Relaxed structures: Im-3m Nb(110) on P-6m2 MoP(10-11)

9 cells of Nb(110) on 5 of MoP(10-11), with [001] along [1-210]; the film is strained by +1.0% and −2.0% in the plane and +0.6% along its normal. The learned potential PET-MAD placed the film on the substrate, for up to three pairs of terminations. DFT then relaxed up to 6 Å on each side of the interface, with the rest of the substrate held and the rest of the film rigid, and the same atoms of each slab alone.

The interface (Mo30Nb45P30), relaxed in r2SCAN+rVV10:
105
Lattice="3.2292 0 0 -1.6146 21.1737 0 0 0 35.84" pbc="T T F"
P -0.002 1.174 6.777
P 1.612 5.409 6.777
P -0.002 9.643 6.777
P 1.612 13.878 6.777
P -0.002 18.113 6.777
Mo -0.002 3.618 7.287
Mo 1.613 7.853 7.287
Mo -0.002 12.088 7.287
Mo 1.613 16.322 7.287
Mo -0.002 20.557 7.287
P 1.612 2.971 8.917
P -0.003 7.205 8.917
P 1.612 11.44 8.917
P -0.003 15.675 8.917
P 1.612 19.91 8.917
Mo -0.002 1.138 9.277
Mo 1.613 5.373 9.277
Mo -0.002 9.608 9.277
Mo 1.613 13.843 9.277
Mo -0.002 18.077 9.277
P 1.612 0.536 11.009
P -0.003 4.771 11.009
P 1.612 9.005 11.009
P -0.003 13.24 11.009
P 1.612 17.475 11.009
Mo 1.614 2.959 11.367
Mo -0.001 7.194 11.367
Mo 1.613 11.428 11.367
Mo -0.001 15.663 11.367
Mo 1.613 19.898 11.367
P 0.002 2.38 13.119
P 1.618 6.624 13.092
P -0.001 10.865 13.133
P 1.612 15.09 13.146
P -0.005 19.319 13.14
Mo 1.621 0.568 13.448
Mo 0.004 4.802 13.427
Mo 1.617 9.048 13.441
Mo -0.001 13.279 13.471
Mo 1.602 17.506 13.469
P 1.617 4.207 15.138
P 0.014 8.47 15.157
P 1.611 12.67 15.207
P -0.024 16.915 15.21
P -1.601 21.158 15.178
Mo 1.63 6.634 15.503
Mo 0.004 2.421 15.567
Mo 0.002 10.866 15.582
Mo 1.578 15.101 15.607
Mo 0.012 19.358 15.597
P -0.015 6.014 17.29
P 1.656 1.859 17.485
Mo 1.581 4.244 17.528
Mo 0.122 8.364 17.542
P 1.729 10.156 17.54
Mo 0.022 0.028 17.559
Mo 1.462 12.604 17.597
P -0.151 14.442 17.555
Mo 0.051 16.928 17.603
P 1.678 18.765 17.551
Nb 0.506 10.609 19.731
Nb 0.949 15.221 19.75
Nb 0.507 19.828 19.72
Nb 0.443 5.847 19.755
Nb 1.932 8.26 19.803
Nb 0.925 1.03 19.882
Nb 2.474 3.428 19.863
Nb -0.633 12.963 19.923
Nb -1.113 17.536 19.928
Nb 2.18 5.831 22.129
Nb 0.524 8.209 22.112
Nb 2.223 10.559 22.145
Nb 2.324 1.089 22.199
Nb 0.694 3.484 22.177
Nb 0.738 12.88 22.207
Nb -0.862 15.25 22.192
Nb 0.643 17.579 22.215
Nb -0.998 19.924 22.16
Nb 0.646 1.127 24.49
Nb 2.26 3.479 24.49
Nb 0.646 5.832 24.49
Nb 2.26 8.184 24.49
Nb 0.646 10.537 24.49
Nb -0.969 12.89 24.49
Nb 0.646 15.242 24.49
Nb -0.969 17.595 24.49
Nb 0.646 19.948 24.49
Nb 2.257 1.129 26.843
Nb 0.643 3.482 26.843
Nb 2.257 5.834 26.843
Nb 0.643 8.187 26.843
Nb 2.257 10.54 26.843
Nb 0.643 12.892 26.843
Nb -0.972 15.245 26.843
Nb 0.643 17.597 26.843
Nb -0.972 19.95 26.843
Nb 0.636 1.128 29.081
Nb 2.251 3.48 29.081
Nb 0.636 5.833 29.081
Nb 2.251 8.186 29.081
Nb 0.636 10.538 29.081
Nb -0.979 12.891 29.081
Nb 0.636 15.244 29.081
Nb -0.979 17.596 29.081
Nb 0.636 19.949 29.081

The strained slab of Im-3m Nb(110) alone (Nb45), relaxed in r2SCAN+rVV10:
45
Lattice="3.2292 0 0 -1.6146 21.1737 0 0 0 22.4" pbc="T T F"
Nb 0.641 1.138 6.615
Nb 2.258 3.487 6.61
Nb 0.647 5.839 6.615
Nb 2.262 8.195 6.614
Nb 0.643 10.545 6.614
Nb -0.975 12.9 6.611
Nb 0.641 15.248 6.614
Nb -0.975 17.605 6.617
Nb 0.639 19.951 6.614
Nb 2.267 1.135 8.848
Nb 0.656 3.487 8.85
Nb 2.274 5.839 8.85
Nb 0.659 8.193 8.849
Nb 2.271 10.546 8.849
Nb 0.654 12.899 8.85
Nb -0.959 15.247 8.849
Nb -0.964 19.956 8.849
Nb 0.653 17.602 8.852
Nb 0.665 1.132 11.199
Nb 2.28 3.485 11.199
Nb 0.665 5.837 11.199
Nb 2.28 8.19 11.199
Nb 0.666 10.542 11.199
Nb -0.949 12.895 11.199
Nb 0.665 15.248 11.199
Nb -0.949 17.6 11.199
Nb 0.665 19.953 11.199
Nb 2.277 1.134 13.552
Nb 0.663 3.487 13.552
Nb 2.277 5.84 13.552
Nb 0.663 8.192 13.552
Nb 2.277 10.545 13.552
Nb 0.662 12.897 13.552
Nb -0.952 15.25 13.552
Nb 0.663 17.603 13.552
Nb -0.952 19.955 13.552
Nb 0.656 1.133 15.79
Nb 2.271 3.486 15.79
Nb 0.656 5.838 15.79
Nb 2.271 8.191 15.79
Nb 0.656 10.544 15.79
Nb -0.959 12.896 15.79
Nb 0.656 15.249 15.79
Nb -0.959 17.602 15.79
Nb 0.656 19.954 15.79
